Relaxed crystal structures

CaCuTeF (P4/nmm), relaxed in r2SCAN:
{"group": "P4/nmm", "origin": 2, "cell": {"a": 4.063, "c": 9.118}, "sites": [["Ca", "2c", 0.25, 0.25, 0.364], ["Cu", "2a", 0.75, 0.25, 0], ["Te", "2c", 0.25, 0.25, 0.8142], ["F", "2b", 0.75, 0.25, 0.5]]}

NaCuTeF (P4/nmm), relaxed in r2SCAN:
{"group": "P4/nmm", "origin": 2, "cell": {"a": 4.193, "c": 9.324}, "sites": [["Na", "2c", 0.25, 0.25, 0.4435], ["Cu", "2a", 0.75, 0.25, 0], ["Te", "2c", 0.25, 0.25, 0.8367], ["F", "2b", 0.75, 0.25, 0.5]]}

KCuSeF (P4/nmm), relaxed in r2SCAN:
{"group": "P4/nmm", "origin": 2, "cell": {"a": 3.68, "c": 12.789}, "sites": [["K", "2c", 0.25, 0.25, 0.3944], ["Cu", "2a", 0.75, 0.25, 0], ["Se", "2c", 0.25, 0.25, 0.8767], ["F", "2c", 0.25, 0.25, 0.5995]]}

CaCuAsF (P4/nmm), relaxed in r2SCAN:
{"group": "P4/nmm", "origin": 2, "cell": {"a": 3.797, "c": 9.066}, "sites": [["Ca", "2c", 0.25, 0.25, 0.3532], ["Cu", "2a", 0.75, 0.25, 0], ["As", "2c", 0.25, 0.25, 0.8298], ["F", "2b", 0.75, 0.25, 0.5]]}

CaCuSbF (P4/nmm), relaxed in r2SCAN:
{"group": "P4/nmm", "origin": 2, "cell": {"a": 3.873, "c": 9.956}, "sites": [["Ca", "2c", 0.25, 0.25, 0.3693], ["Cu", "2a", 0.75, 0.25, 0], ["Sb", "2c", 0.25, 0.25, 0.8235], ["F", "2b", 0.75, 0.25, 0.5]]}

SrCuBiF (P4/nmm), relaxed in r2SCAN:
{"group": "P4/nmm", "origin": 2, "cell": {"a": 4.082, "c": 10.421}, "sites": [["Sr", "2c", 0.25, 0.25, 0.3649], ["Cu", "2a", 0.75, 0.25, 0], ["Bi", "2c", 0.25, 0.25, 0.8301], ["F", "2b", 0.75, 0.25, 0.5]]}

CaCuSnF (P4/nmm), relaxed in r2SCAN:
{"group": "P4/nmm", "origin": 2, "cell": {"a": 3.646, "c": 11.126}, "sites": [["Ca", "2c", 0.25, 0.25, 0.3761], ["Cu", "2a", 0.75, 0.25, 0], ["Sn", "2c", 0.25, 0.25, 0.8208], ["F", "2b", 0.75, 0.25, 0.5]]}

CaAgSnF (P4/nmm), no spin, relaxed in r2SCAN:
{"group": "P4/nmm", "origin": 2, "cell": {"a": 3.819, "c": 11.343}, "sites": [["Ca", "2c", 0.25, 0.25, 0.384], ["Ag", "2a", 0.75, 0.25, 0], ["Sn", "2c", 0.25, 0.25, 0.8039], ["F", "2b", 0.75, 0.25, 0.5]]}
